Relaxed surfaces of GePbSe2 (R3m)

Miller indices refer to the conventional cell with roughly a = 4.1 Å, c = 21.4 Å. A slab's termination, or an adsorbate's site, needn't be the most stable one. Unless it was free, the lattice is the bulk crystal's, which may come from another functional.

A (10-14) slab (5 Ge, 5 Pb and 10 Se atoms), relaxed in r2SCAN+rVV10 with the first 4 atoms held:
20
Lattice="4.1234 0 0 0 8.4333 0 0 0 26.4333" pbc="T T F"
Pb 0 4.066 13.105
Se 2.062 6.148 13.123
Ge 0 8.27 13.114
Se 2.062 1.631 13.329
Se 2.062 1.938 7.281
Pb 0 8.399 7.265
Ge 0 4.198 7.537
Se 2.062 5.891 7.498
Se 0 4.052 10.105
Ge 2.062 6.165 10.114
Pb 2.062 1.89 10.21
Se 0 7.983 10.175
Pb 2.062 6.128 16.133
Se 0 8.232 16.084
Ge 2.062 1.892 16.338
Se 0 3.73 16.269
Se 2.062 1.828 18.918
Ge 0 4.086 18.852
Pb 0 8.255 18.973
Se 2.062 5.756 19.062

A (21-34) slab (8 Ge, 8 Pb and 16 Se atoms), relaxed in r2SCAN+rVV10 with the first 16 atoms held:
32
Lattice="7.3565 0 0 2.3112 10.6618 0 0 0 23.6663" pbc="T T F"
Ge 7.169 0.041 9.827
Se 5.893 2.709 9.831
Pb 4.661 5.368 9.823
Se 3.025 8.115 9.923
Ge 0.968 3.777 11.134
Se 7.048 6.446 11.138
Pb 5.817 9.105 11.13
Se 1.869 1.189 11.229
Pb 4.661 2.179 12.437
Ge 2.123 7.513 12.441
Se 8.204 10.182 12.445
Se 3.025 4.926 12.536
Ge 0.968 0.588 13.748
Pb 5.817 5.915 13.744
Se 7.048 3.256 13.752
Se 4.181 8.662 13.843
Se 5.822 5.951 7.312
Pb 4.467 8.459 7.416
Se 0.682 0.681 7.454
Ge 7.135 3.061 7.609
Se 6.8 9.645 8.471
Pb 3.197 1.543 8.6
Se 1.747 4.379 8.632
Ge 7.876 6.728 8.616
Ge 2.353 4.313 15.003
Se 8.309 7.03 15.001
Se 3.301 1.851 15.092
Pb 7.182 9.684 15.108
Ge 3.144 7.801 16.053
Se 7.197 0.196 16.153
Pb 5.849 2.638 16.249
Se 4.247 5.518 16.21

A (10-17) slab (7 Ge, 7 Pb and 14 Se atoms), relaxed in r2SCAN+rVV10 with the first 12 atoms held:
28
Lattice="4.1234 0 0 -2.0617 10.8571 0 0 0 29.5692" pbc="T T F"
Se 2.062 4.294 11.789
Ge 0 2.508 12.069
Se 2.062 0.469 12.654
Pb 2.062 9.317 13.202
Se 0 7.034 14.078
Ge 2.062 5.249 14.359
Se 0 3.21 14.943
Pb 2.062 1.201 15.491
Se 2.062 9.775 16.368
Ge 0 7.989 16.648
Se 2.062 5.95 17.233
Pb 0 3.941 17.78
Se -0.001 10.05 7.334
Ge 2.061 8.466 7.691
Se -0.002 5.839 8.139
Pb 2.06 3.96 8.698
Se 0 1.66 9.582
Ge -0.002 10.828 9.755
Se 2.061 8.645 10.3
Pb -0.002 6.636 10.823
Se 2.063 1.671 18.777
Ge 2.062 10.74 19.106
Se -0.001 8.662 19.543
Pb 2.06 6.603 19.999
Se 0 4.35 20.899
Ge 2.061 2.698 21.119
Se 0.001 0.399 21.852
Pb 0.001 9.431 22.268
